Relaxed point defects in W3MoS8 (P-6m2)

Each is one defect in a periodic cell, named by the atoms that it adds and removes. Nearby atoms may have rearranged, and its site needn't be the most stable one. Unless it was free, the lattice is the bulk crystal's, which may come from another functional.

One S vacancy (Mo9S71W27, charge -1, atomic moments summing to 0.8 μB), relaxed in r2SCAN+rVV10:
107
Lattice="9.5123 0 0 4.7561 8.2379 0 0 0 24.9539" pbc="T T T"
W 4.748 2.739 0.013
W 7.919 2.738 0.012
W 11.09 2.74 0.011
W 6.333 5.486 0.012
W 9.505 5.485 0.013
W 12.675 5.486 0.012
W 7.918 8.231 0.011
W 11.091 8.231 0.012
W 14.261 8.231 0.005
S 3.166 1.827 1.572
S 6.339 1.827 1.572
S 9.51 1.823 1.569
S 4.752 4.576 1.573
S 7.922 4.574 1.572
S 11.096 4.574 1.573
S 6.335 7.323 1.57
S 9.509 7.321 1.572
S 12.683 7.323 1.57
S 3.125 0.012 4.669
S 6.393 0.006 4.672
S 1.57 2.684 4.669
S 7.966 2.682 4.676
S 4.769 2.758 4.693
S 9.517 5.49 4.653
S 6.323 5.564 4.688
S 12.71 5.556 4.685
W 9.534 1.746 6.247
W 3.17 1.826 6.234
W 6.373 1.817 6.236
W 4.766 4.619 6.233
W 7.941 4.576 6.213
W 11.106 4.574 6.211
W 9.519 7.329 6.214
W 6.332 7.38 6.277
W 12.702 7.37 6.285
S 7.965 2.74 7.782
S 11.081 2.735 7.781
S 4.769 2.76 7.776
S 6.367 5.502 7.79
S 9.519 5.487 7.757
S 12.67 5.494 7.793
S 4.758 8.224 7.847
S 7.937 8.231 7.8
S 11.087 8.227 7.807
S 3.169 1.829 10.913
S 6.342 1.829 10.913
S 9.511 1.829 10.914
S 4.754 4.574 10.915
S 7.924 4.574 10.913
S 11.097 4.574 10.911
S 6.341 7.319 10.912
S 9.51 7.319 10.912
S 12.68 7.321 10.91
Mo 1.582 2.74 12.469
Mo 4.75 2.737 12.47
Mo 7.922 2.741 12.47
Mo 6.337 5.487 12.469
Mo 9.507 5.484 12.469
Mo 12.677 5.491 12.469
Mo 7.92 8.235 12.469
Mo 11.095 8.232 12.468
Mo 14.262 8.231 12.468
S 3.168 1.828 14.024
S 6.342 1.827 14.023
S 9.511 1.828 14.023
S 4.754 4.575 14.022
S 7.924 4.575 14.023
S 11.097 4.575 14.023
S 6.34 7.321 14.023
S 9.51 7.32 14.021
S 12.682 7.323 14.024
S 0.002 0.001 17.147
S 3.172 0.001 17.147
S 6.344 0.001 17.147
S 1.588 2.747 17.147
S 4.759 2.747 17.147
S 7.929 2.747 17.147
S 3.172 5.493 17.147
S 6.344 5.493 17.147
S 9.514 5.493 17.147
W 3.177 1.836 18.706
W 6.348 1.835 18.706
W 9.519 1.837 18.706
W 4.763 4.583 18.706
W 7.933 4.582 18.706
W 11.105 4.581 18.706
W 6.348 7.327 18.706
W 9.519 7.329 18.706
W 12.689 7.328 18.706
S 0.002 0.001 20.265
S 3.172 0.001 20.266
S 6.344 0.001 20.266
S 1.588 2.747 20.266
S 4.758 2.747 20.265
S 7.928 2.747 20.266
S 3.172 5.493 20.265
S 6.344 5.493 20.266
S 9.514 5.493 20.265
S 3.168 1.829 23.407
S 6.338 1.829 23.407
S 9.509 1.83 23.404
S 4.753 4.573 23.408
S 7.924 4.575 23.408
S 11.094 4.575 23.407
S 6.34 7.319 23.404
S 9.509 7.32 23.407
S 12.678 7.319 23.404

One S vacancy (Mo19S151W57), relaxed in r2SCAN+rVV10:
227
Lattice="11.0976 8.2379 0 -1.5854 13.7298 0 4.7561 -2.746 24.9539" pbc="T T T"
W 1.583 2.745 0
W -0.002 5.491 0
W 3.169 5.491 0
W 6.339 5.491 0
W 1.583 8.237 0
W 4.754 8.237 0
W 7.925 8.237 0
W 11.096 8.237 0
W -0.002 10.983 0.001
W 3.169 10.983 0
W 6.339 10.983 0
W 9.51 10.983 0
W 1.583 13.729 0
W 4.754 13.729 0
W 7.925 13.729 0
W 3.169 16.475 0
W 6.339 16.475 0.001
W 9.51 16.475 0.001
W 7.925 19.221 0
S 1.583 4.575 1.561
S 4.754 4.575 1.561
S -0.002 7.321 1.561
S 3.168 7.321 1.561
S 6.339 7.321 1.561
S 9.51 7.321 1.561
S 1.583 10.067 1.561
S 4.754 10.067 1.561
S 7.924 10.067 1.561
S 11.095 10.067 1.561
S -0.003 12.813 1.561
S 3.168 12.813 1.561
S 6.339 12.813 1.561
S 9.51 12.813 1.561
S 1.583 15.559 1.561
S 4.754 15.559 1.561
S 7.924 15.559 1.561
S 6.339 18.305 1.561
S 9.51 18.305 1.562
S 1.589 2.747 4.677
S 4.758 2.747 4.681
S 3.173 5.493 4.681
S 6.343 5.493 4.681
S 1.587 8.239 4.682
S 4.758 8.239 4.682
S 7.928 8.238 4.68
S 11.1 8.237 4.677
S 0.002 10.984 4.681
S 3.172 10.985 4.682
S 6.343 10.985 4.681
S 9.513 10.986 4.677
S 1.588 13.73 4.68
S 4.758 13.731 4.682
S 7.929 13.731 4.681
S 11.1 13.731 4.681
S 6.343 16.476 4.682
S 9.514 16.476 4.682
S 7.929 19.222 4.681
W 3.171 1.831 6.241
W 1.586 4.576 6.241
W 4.757 4.577 6.242
W 7.929 4.577 6.242
W 3.172 7.322 6.243
W 6.343 7.323 6.242
W 9.514 7.324 6.24
W 1.587 10.069 6.243
W 4.758 10.069 6.243
W 7.93 10.069 6.24
W 11.099 10.069 6.234
W 0.001 12.816 6.241
W 3.172 12.815 6.243
W 6.343 12.814 6.243
W 9.514 12.814 6.241
W 4.757 15.561 6.243
W 7.929 15.56 6.243
W 11.099 15.56 6.243
W 9.514 18.307 6.243
S 1.583 2.744 7.8
S 4.756 2.746 7.803
S 3.171 5.491 7.803
S 6.343 5.493 7.803
S 9.514 5.495 7.803
S 1.587 8.238 7.804
S 4.759 8.238 7.803
S 7.931 8.24 7.802
S 11.099 8.243 7.8
S 3.173 10.985 7.804
S 6.345 10.984 7.802
S 9.518 10.982 7.8
S 1.586 13.732 7.803
S 4.758 13.731 7.803
S 7.93 13.729 7.803
S 11.099 13.728 7.803
S 6.343 16.477 7.803
S 9.514 16.477 7.804
S 11.099 19.225 7.803
S 3.089 1.827 10.919
S 1.542 4.504 10.919
S 4.75 4.574 10.89
S 7.934 4.587 10.888
S 3.166 7.311 10.893
S 6.364 7.334 10.903
S 9.552 7.394 10.918
S 12.643 7.392 10.918
S 1.578 10.077 10.892
S 4.766 10.067 10.893
S 8.006 10.066 10.919
S 9.552 12.742 10.918
S 3.148 12.825 10.903
S 6.343 12.807 10.89
S 7.931 15.546 10.887
S 11.098 15.535 10.902
S 4.74 15.559 10.888
S 9.514 18.312 10.889
Mo 4.738 2.745 12.447
Mo 3.161 5.477 12.448
Mo 6.344 5.492 12.445
Mo 9.521 5.505 12.446
Mo 1.583 8.236 12.447
Mo 4.758 8.236 12.446
Mo 3.17 10.984 12.447
Mo 6.356 10.983 12.45
Mo 4.753 13.731 12.445
Mo 7.933 13.714 12.446
Mo 6.34 16.474 12.438
Mo 9.511 16.471 12.443
Mo 11.089 19.235 12.449
Mo 3.144 0.014 12.472
Mo 7.954 8.253 12.472
Mo 11.098 8.292 12.51
Mo 9.559 10.957 12.509
Mo 12.634 10.955 12.51
Mo 11.096 13.698 12.471
S 3.156 1.848 14.033
S 6.337 1.834 13.997
S 4.754 4.575 13.999
S 7.932 4.576 13.996
S 3.169 7.315 14.001
S 6.345 7.321 14.005
S 9.535 7.324 14.031
S 12.66 7.325 14.033
S 1.58 10.07 14
S 4.76 10.067 14.001
S 7.941 10.085 14.033
S 3.168 12.815 14.005
S 6.342 12.813 13.999
S 9.502 12.793 14.032
S 12.69 12.792 14.032
S 7.923 15.554 13.996
S 11.094 15.556 14.004
S 9.51 18.306 13.998
S 11.096 10.067 14.073
S 3.173 0.001 17.146
S 4.758 2.747 17.145
S 7.929 2.747 17.144
S 3.173 5.493 17.145
S 6.343 5.493 17.144
S 9.514 5.493 17.145
S 12.685 5.493 17.145
S 4.758 8.239 17.144
S 7.929 8.239 17.146
S 11.1 8.239 17.146
S 3.173 10.985 17.144
S 6.344 10.985 17.145
S 9.514 10.985 17.147
S 12.685 10.985 17.147
S 4.758 13.731 17.144
S 7.929 13.731 17.145
S 11.1 13.731 17.146
S 9.514 16.477 17.144
S 12.685 16.477 17.144
W 4.758 -0.915 18.706
W 3.173 1.831 18.707
W 6.343 1.831 18.706
W 4.758 4.577 18.706
W 7.928 4.577 18.705
W 11.099 4.577 18.706
W 3.172 7.323 18.706
W 6.343 7.323 18.706
W 9.514 7.323 18.707
W 12.685 7.323 18.707
W 4.758 10.069 18.706
W 7.929 10.069 18.707
W 11.1 10.069 18.708
W 6.343 12.815 18.706
W 9.514 12.815 18.707
W 12.685 12.815 18.707
W 7.929 15.561 18.706
W 11.099 15.561 18.706
W 12.685 18.307 18.705
S 6.344 0.001 20.267
S 4.759 2.747 20.267
S 7.929 2.747 20.267
S 3.173 5.494 20.267
S 6.344 5.493 20.267
S 9.514 5.492 20.267
S 12.685 5.492 20.267
S 4.758 8.239 20.267
S 7.929 8.239 20.268
S 11.1 8.238 20.268
S 14.271 8.239 20.268
S 3.173 10.985 20.267
S 6.343 10.985 20.267
S 9.514 10.985 20.268
S 12.686 10.985 20.268
S 7.929 13.731 20.267
S 11.1 13.731 20.268
S 9.514 16.477 20.267
S 12.685 16.477 20.267
S 4.754 -0.917 23.393
S 6.339 1.829 23.393
S 9.51 1.829 23.393
S 4.753 4.575 23.393
S 7.924 4.575 23.393
S 11.095 4.575 23.393
S 6.339 7.321 23.393
S 9.51 7.321 23.393
S 12.681 7.321 23.393
S 4.754 10.067 23.393
S 7.924 10.067 23.393
S 11.095 10.067 23.393
S 14.266 10.067 23.393
S 6.339 12.813 23.393
S 9.51 12.813 23.393
S 12.681 12.813 23.393
S 11.095 15.559 23.393
S 14.266 15.559 23.393
S 12.68 18.305 23.393

One S vacancy (Mo19S151W57, charge -2), relaxed in r2SCAN+rVV10:
227
Lattice="11.0976 8.2379 0 -1.5854 13.7298 0 4.7561 -2.746 24.9539" pbc="T T T"
W 1.583 2.746 0.002
W -0.002 5.491 0.003
W 3.168 5.491 0.003
W 6.339 5.491 0.003
W 1.583 8.237 0.003
W 4.754 8.236 0.002
W 7.925 8.237 0.002
W 11.095 8.237 0.003
W -0.003 10.983 0.003
W 3.169 10.983 0.003
W 6.339 10.983 0.002
W 9.51 10.984 0.003
W 1.583 13.729 0.003
W 4.754 13.729 0.002
W 7.925 13.73 0.002
W 3.169 16.476 0.003
W 6.339 16.475 0.002
W 9.509 16.475 0.003
W 7.924 19.221 0.003
S 1.583 4.576 1.565
S 4.754 4.576 1.565
S -0.002 7.321 1.565
S 3.169 7.321 1.565
S 6.34 7.321 1.565
S 9.51 7.321 1.565
S 1.583 10.067 1.565
S 4.754 10.067 1.565
S 7.925 10.068 1.564
S 11.096 10.068 1.565
S -0.002 12.813 1.564
S 3.169 12.813 1.564
S 6.34 12.813 1.564
S 9.51 12.814 1.565
S 1.584 15.56 1.564
S 4.754 15.559 1.565
S 7.925 15.559 1.565
S 6.339 18.305 1.565
S 9.51 18.305 1.565
S 4.758 2.75 4.694
S 1.587 2.75 4.691
S 3.173 5.496 4.693
S 6.344 5.495 4.694
S 1.587 8.242 4.694
S 4.759 8.242 4.695
S 7.929 8.24 4.693
S 11.1 8.24 4.692
S 0.002 10.988 4.694
S 3.173 10.988 4.694
S 6.344 10.987 4.694
S 9.512 10.988 4.69
S 1.587 13.734 4.694
S 4.759 13.734 4.694
S 7.929 13.733 4.693
S 11.1 13.734 4.691
S 6.343 16.48 4.694
S 9.514 16.48 4.693
S 7.929 19.226 4.694
W 11.098 10.072 6.249
W 3.171 1.834 6.255
W 1.586 4.58 6.253
W 4.758 4.58 6.255
W 7.93 4.58 6.255
W 3.172 7.325 6.255
W 6.344 7.325 6.256
W 9.515 7.327 6.255
W 1.587 10.073 6.255
W 4.759 10.073 6.256
W 7.93 10.071 6.254
W 0.001 12.819 6.255
W 3.173 12.818 6.256
W 6.344 12.818 6.255
W 9.516 12.818 6.253
W 4.758 15.564 6.255
W 7.929 15.564 6.254
W 11.099 15.563 6.254
W 9.514 18.31 6.255
S 1.582 2.748 7.815
S 4.756 2.749 7.817
S 3.171 5.494 7.817
S 6.344 5.495 7.818
S 9.515 5.497 7.819
S 1.587 8.242 7.817
S 4.758 8.242 7.818
S 7.931 8.242 7.819
S 11.1 8.245 7.817
S 3.173 10.988 7.818
S 6.346 10.987 7.818
S 9.517 10.987 7.815
S 1.586 13.734 7.818
S 4.759 13.734 7.818
S 7.931 13.733 7.817
S 11.1 13.733 7.816
S 6.344 16.479 7.818
S 9.514 16.479 7.818
S 11.099 19.226 7.818
S 3.054 1.843 10.938
S 1.518 4.545 10.901
S 4.736 4.575 10.897
S 7.924 4.592 10.897
S 3.161 7.322 10.896
S 6.361 7.337 10.91
S 9.56 7.386 10.933
S 12.622 7.389 10.943
S 1.582 10.09 10.904
S 4.777 10.071 10.898
S 8.043 10.082 10.939
S 3.149 12.829 10.91
S 6.353 12.808 10.895
S 9.572 12.781 10.9
S 4.73 15.562 10.893
S 7.929 15.56 10.897
S 11.095 15.565 10.911
S 9.51 18.325 10.912
Mo 7.914 2.748 12.444
Mo 4.755 13.733 12.448
Mo 7.939 13.726 12.45
Mo 3.142 0.003 12.478
Mo 4.724 2.749 12.453
Mo 3.149 5.489 12.451
Mo 6.331 5.494 12.452
Mo 9.507 5.502 12.468
Mo 4.756 8.239 12.451
Mo 7.955 8.237 12.479
Mo 1.584 8.25 12.456
Mo 3.179 10.991 12.454
Mo 6.369 10.986 12.455
Mo 9.621 11.023 12.507
Mo 12.577 11.018 12.508
Mo 11.093 13.739 12.482
Mo 9.507 16.485 12.458
Mo 11.094 19.235 12.472
Mo 11.085 8.232 12.582
S 3.134 1.848 14.024
S 6.324 1.834 14.001
S 4.739 4.575 14.001
S 7.913 4.571 14.006
S 3.168 7.323 14.005
S 6.338 7.324 14.011
S 1.593 10.076 14.013
S 4.773 10.072 14.005
S 7.963 10.088 14.021
S 3.173 12.822 14.01
S 6.349 12.816 13.998
S 9.504 12.817 14.043
S 12.683 12.816 14.043
S 7.915 15.561 14.002
S 11.095 15.582 14.02
S 9.505 18.309 14.019
S 9.494 7.3 14.064
S 12.692 7.31 14.063
S 11.096 10.06 14.089
S 3.173 0.003 17.144
S 4.757 2.747 17.142
S 7.929 2.747 17.142
S 3.172 5.493 17.143
S 6.343 5.493 17.143
S 9.514 5.492 17.143
S 12.685 5.492 17.143
S 4.758 8.239 17.143
S 7.929 8.24 17.144
S 11.099 8.239 17.144
S 3.173 10.985 17.143
S 6.345 10.985 17.143
S 9.515 10.986 17.143
S 12.684 10.985 17.144
S 4.759 13.731 17.143
S 7.93 13.731 17.143
S 11.099 13.732 17.143
S 9.514 16.477 17.143
S 12.684 16.477 17.143
W 4.758 -0.914 18.706
W 3.173 1.832 18.706
W 6.343 1.832 18.705
W 4.757 4.577 18.706
W 7.928 4.577 18.705
W 11.099 4.577 18.707
W 3.172 7.323 18.706
W 6.343 7.323 18.706
W 9.514 7.323 18.706
W 12.685 7.323 18.706
W 4.758 10.069 18.705
W 7.93 10.07 18.707
W 11.099 10.07 18.706
W 6.344 12.816 18.706
W 9.515 12.816 18.706
W 12.684 12.816 18.706
W 7.929 15.561 18.706
W 11.099 15.561 18.707
W 12.685 18.307 18.706
S 6.344 0.002 20.267
S 4.758 2.747 20.268
S 7.929 2.747 20.267
S 3.172 5.493 20.267
S 6.343 5.493 20.267
S 9.513 5.493 20.267
S 12.685 5.493 20.267
S 4.758 8.239 20.267
S 7.929 8.239 20.267
S 11.1 8.239 20.268
S 14.27 8.24 20.267
S 3.173 10.985 20.267
S 6.344 10.985 20.267
S 9.515 10.986 20.269
S 12.684 10.985 20.268
S 7.929 13.731 20.268
S 11.1 13.731 20.269
S 9.514 16.477 20.268
S 12.685 16.477 20.267
S 4.754 -0.916 23.395
S 6.339 1.83 23.394
S 9.511 1.83 23.394
S 4.754 4.575 23.394
S 7.925 4.575 23.394
S 11.096 4.575 23.394
S 6.339 7.321 23.395
S 9.51 7.321 23.394
S 12.681 7.322 23.395
S 4.754 10.067 23.395
S 7.925 10.067 23.395
S 11.096 10.067 23.394
S 14.267 10.068 23.394
S 6.34 12.814 23.395
S 9.511 12.814 23.394
S 12.681 12.813 23.393
S 11.096 15.559 23.394
S 14.266 15.559 23.395
S 12.681 18.305 23.394

One S vacancy (Mo9S71W27, charge -1, atomic moments summing to 0.9 μB), relaxed in HSE06:
107
Lattice="9.5123 0 0 4.7561 8.2379 0 0 0 24.9539" pbc="T T T"
W 4.749 2.74 -0.001
W 7.919 2.74 -0.001
W 11.09 2.74 -0.001
W 6.334 5.485 -0.001
W 9.505 5.485 -0.001
W 12.676 5.485 -0.001
W 7.919 8.231 -0.001
W 11.09 8.231 -0.001
W 14.261 8.231 -0.001
S 3.168 1.828 1.539
S 6.338 1.828 1.539
S 9.509 1.828 1.539
S 4.753 4.574 1.539
S 7.924 4.574 1.539
S 11.094 4.574 1.539
S 6.338 7.32 1.539
S 9.509 7.32 1.539
S 12.68 7.32 1.539
S 0.004 0 4.714
S 3.175 0.001 4.717
S 6.345 0.002 4.717
S 1.59 2.749 4.714
S 4.76 2.748 4.717
S 7.929 2.749 4.715
S 3.174 5.494 4.717
S 6.345 5.494 4.718
S 9.515 5.495 4.717
W 3.178 1.837 6.255
W 6.35 1.837 6.256
W 9.52 1.837 6.25
W 4.764 4.583 6.256
W 7.935 4.582 6.256
W 11.105 4.582 6.255
W 6.349 7.33 6.256
W 9.521 7.329 6.257
W 12.691 7.329 6.256
S 0.003 0.006 7.796
S 3.174 0.003 7.797
S 6.347 0.003 7.798
S 1.586 2.746 7.795
S 4.76 2.747 7.797
S 7.934 2.746 7.796
S 3.174 5.494 7.797
S 6.346 5.495 7.796
S 9.517 5.493 7.797
S 3.108 1.815 10.925
S 6.401 1.841 10.936
S 7.965 4.544 10.917
S 11.051 4.528 10.924
S 4.757 4.574 10.908
S 9.514 7.322 10.934
S 6.33 7.368 10.92
S 12.722 7.365 10.936
Mo 6.348 0 12.447
Mo 4.747 2.743 12.439
Mo 3.165 5.478 12.439
Mo 6.344 5.489 12.442
Mo 11.032 2.709 12.469
Mo 7.946 2.783 12.512
Mo 9.506 5.475 12.459
Mo 4.792 8.223 12.516
Mo 7.912 8.237 12.458
S 3.149 1.847 13.979
S 6.333 1.832 13.986
S 9.498 1.819 14.005
S 11.104 4.546 13.98
S 4.752 4.57 13.956
S 7.912 4.587 14.007
S 6.349 7.3 14.008
S 9.516 7.323 13.979
S 12.676 7.306 13.989
S 0.003 0.002 17.152
S 3.175 0.002 17.153
S 6.345 0.002 17.152
S 1.589 2.748 17.152
S 4.759 2.748 17.152
S 7.93 2.748 17.152
S 3.174 5.493 17.152
S 6.344 5.493 17.153
S 9.516 5.494 17.153
W 3.178 1.837 18.694
W 6.349 1.837 18.694
W 9.52 1.836 18.693
W 4.763 4.582 18.694
W 7.934 4.582 18.694
W 11.105 4.582 18.694
W 6.349 7.328 18.694
W 9.52 7.328 18.694
W 12.69 7.328 18.694
S 0.003 0.002 20.233
S 3.174 0.002 20.233
S 6.345 0.002 20.233
S 1.588 2.747 20.233
S 4.759 2.747 20.233
S 7.93 2.748 20.233
S 3.174 5.494 20.233
S 6.345 5.494 20.233
S 9.515 5.493 20.233
S 3.168 1.828 23.413
S 6.338 1.828 23.413
S 9.509 1.828 23.413
S 4.753 4.574 23.413
S 7.924 4.574 23.413
S 11.094 4.574 23.413
S 6.338 7.32 23.413
S 9.509 7.32 23.413
S 12.68 7.32 23.413

F in place of one S atom (FMo19S151W57, charge +1), relaxed in r2SCAN+rVV10:
228
Lattice="11.0977 8.2379 0 -1.5854 13.7298 0 4.7562 -2.746 24.9542" pbc="T T T"
W 1.584 2.746 0.001
W -0.002 5.491 0.002
W 3.169 5.492 0.002
W 6.34 5.491 0.002
W 1.583 8.237 0.001
W 4.754 8.237 0.002
W 7.925 8.237 0.002
W 11.096 8.237 0.002
W -0.002 10.983 0.002
W 3.169 10.983 0.001
W 6.34 10.983 0.001
W 9.511 10.983 0.002
W 1.583 13.729 0.001
W 4.754 13.729 0.001
W 7.925 13.729 0.002
W 3.169 16.475 0.001
W 6.34 16.475 0.002
W 9.51 16.475 0.002
W 7.925 19.221 0.002
S 1.583 4.575 1.563
S 4.753 4.574 1.563
S -0.003 7.32 1.563
S 3.168 7.321 1.563
S 6.339 7.32 1.564
S 9.509 7.32 1.564
S 1.582 10.066 1.563
S 4.753 10.066 1.563
S 7.924 10.066 1.563
S 11.095 10.067 1.564
S -0.003 12.813 1.563
S 3.168 12.813 1.563
S 6.338 12.812 1.563
S 9.51 12.812 1.564
S 1.582 15.559 1.563
S 4.753 15.558 1.563
S 7.924 15.558 1.563
S 6.339 18.304 1.564
S 9.509 18.304 1.564
S 1.588 2.748 4.69
S 4.757 2.747 4.692
S 3.172 5.493 4.692
S 6.343 5.494 4.691
S 1.587 8.239 4.692
S 4.758 8.24 4.691
S 7.929 8.24 4.691
S 11.1 8.238 4.69
S 0.002 10.986 4.692
S 3.172 10.986 4.691
S 6.344 10.986 4.691
S 9.514 10.986 4.69
S 1.587 13.732 4.692
S 4.758 13.731 4.691
S 7.929 13.731 4.691
S 11.1 13.731 4.692
S 6.343 16.477 4.691
S 9.514 16.477 4.692
S 7.93 19.224 4.691
W 11.098 10.068 6.25
W 3.17 1.831 6.254
W 1.586 4.576 6.254
W 4.757 4.576 6.254
W 7.928 4.577 6.253
W 3.171 7.322 6.254
W 6.343 7.323 6.254
W 9.514 7.323 6.254
W 1.586 10.069 6.254
W 4.757 10.069 6.254
W 7.929 10.069 6.254
W 0 12.815 6.254
W 3.171 12.815 6.254
W 6.342 12.814 6.254
W 9.513 12.814 6.254
W 4.756 15.56 6.254
W 7.928 15.56 6.254
W 11.099 15.56 6.254
W 9.513 18.307 6.254
S 1.584 2.746 7.815
S 4.757 2.747 7.815
S 3.172 5.493 7.815
S 6.344 5.494 7.814
S 9.515 5.494 7.814
S 1.587 8.239 7.814
S 4.758 8.24 7.814
S 7.93 8.24 7.815
S 11.099 8.243 7.815
S 3.172 10.985 7.814
S 6.344 10.985 7.815
S 9.517 10.983 7.815
S 1.586 13.732 7.816
S 4.758 13.731 7.814
S 7.929 13.73 7.815
S 11.099 13.73 7.816
S 6.343 16.477 7.813
S 9.514 16.477 7.814
S 11.099 19.224 7.815
S 3.141 1.837 10.907
S 1.58 4.544 10.908
S 4.766 4.581 10.896
S 7.934 4.578 10.894
S 3.178 7.32 10.899
S 6.363 7.334 10.905
S 9.538 7.345 10.907
S 12.663 7.345 10.908
S 1.586 10.063 10.899
S 4.758 10.071 10.899
S 7.96 10.075 10.907
S 3.153 12.822 10.905
S 6.336 12.814 10.895
S 9.525 12.78 10.907
S 11.102 15.536 10.904
S 4.754 15.562 10.894
S 7.93 15.553 10.894
S 9.517 18.297 10.896
F 11.102 10.071 11.224
Mo 4.754 2.749 12.449
Mo 9.521 5.493 12.449
Mo 7.93 13.722 12.448
Mo 3.149 0.015 12.468
Mo 3.175 5.488 12.45
Mo 6.355 5.497 12.455
Mo 1.589 8.229 12.456
Mo 4.766 8.241 12.457
Mo 11.1 8.244 12.483
Mo 7.956 8.252 12.468
Mo 3.168 10.986 12.456
Mo 6.347 10.985 12.451
Mo 9.521 10.978 12.482
Mo 12.679 10.98 12.483
Mo 4.75 13.736 12.454
Mo 11.101 13.7 12.468
Mo 6.345 16.475 12.452
Mo 9.515 16.463 12.454
Mo 11.097 19.223 12.45
S 6.34 1.835 14.011
S 3.17 1.851 14.024
S 4.765 4.579 14.01
S 7.937 4.575 14.012
S 3.178 7.318 14.013
S 6.355 7.327 14.015
S 9.535 7.313 14.024
S 12.666 7.314 14.023
S 1.582 10.064 14.012
S 4.759 10.072 14.013
S 7.933 10.088 14.025
S 11.1 10.067 14.033
S 3.162 12.819 14.014
S 6.338 12.816 14.01
S 9.499 12.798 14.022
S 12.703 12.799 14.024
S 11.1 15.546 14.015
S 7.926 15.551 14.01
S 9.515 18.297 14.01
S 3.173 0.002 17.146
S 4.759 2.747 17.146
S 7.93 2.747 17.145
S 3.174 5.494 17.146
S 6.344 5.493 17.145
S 9.515 5.493 17.146
S 12.685 5.493 17.146
S 4.759 8.24 17.145
S 7.93 8.24 17.146
S 11.1 8.24 17.147
S 3.174 10.986 17.145
S 6.344 10.986 17.146
S 9.515 10.986 17.147
S 12.685 10.986 17.146
S 4.759 13.731 17.145
S 7.929 13.732 17.146
S 11.1 13.732 17.146
S 9.515 16.478 17.145
S 12.686 16.478 17.145
W 4.758 -0.915 18.707
W 3.172 1.831 18.707
W 6.343 1.83 18.707
W 4.758 4.577 18.707
W 7.928 4.576 18.707
W 11.099 4.576 18.707
W 3.172 7.323 18.707
W 6.343 7.322 18.707
W 9.514 7.322 18.708
W 12.684 7.322 18.707
W 4.757 10.069 18.707
W 7.928 10.069 18.708
W 11.099 10.069 18.708
W 6.343 12.815 18.708
W 9.514 12.815 18.708
W 12.684 12.815 18.707
W 7.929 15.561 18.707
W 11.099 15.561 18.707
W 12.685 18.307 18.707
S 6.344 0.002 20.27
S 4.759 2.748 20.27
S 7.929 2.747 20.27
S 3.173 5.494 20.27
S 6.344 5.493 20.27
S 9.515 5.493 20.27
S 12.685 5.493 20.27
S 4.759 8.24 20.27
S 7.929 8.239 20.27
S 11.1 8.239 20.27
S 14.271 8.24 20.269
S 3.173 10.986 20.27
S 6.344 10.986 20.27
S 9.515 10.986 20.271
S 12.686 10.986 20.27
S 7.93 13.732 20.27
S 11.1 13.732 20.27
S 9.515 16.477 20.27
S 12.686 16.478 20.269
S 4.753 -0.917 23.394
S 6.339 1.829 23.394
S 9.509 1.829 23.394
S 4.753 4.574 23.394
S 7.924 4.575 23.394
S 11.095 4.574 23.394
S 6.338 7.321 23.394
S 9.509 7.32 23.394
S 12.68 7.32 23.394
S 4.753 10.066 23.394
S 7.924 10.066 23.394
S 11.095 10.066 23.394
S 14.266 10.066 23.394
S 6.339 12.813 23.394
S 9.509 12.812 23.394
S 12.68 12.812 23.394
S 11.095 15.558 23.394
S 14.265 15.558 23.394
S 12.68 18.304 23.395
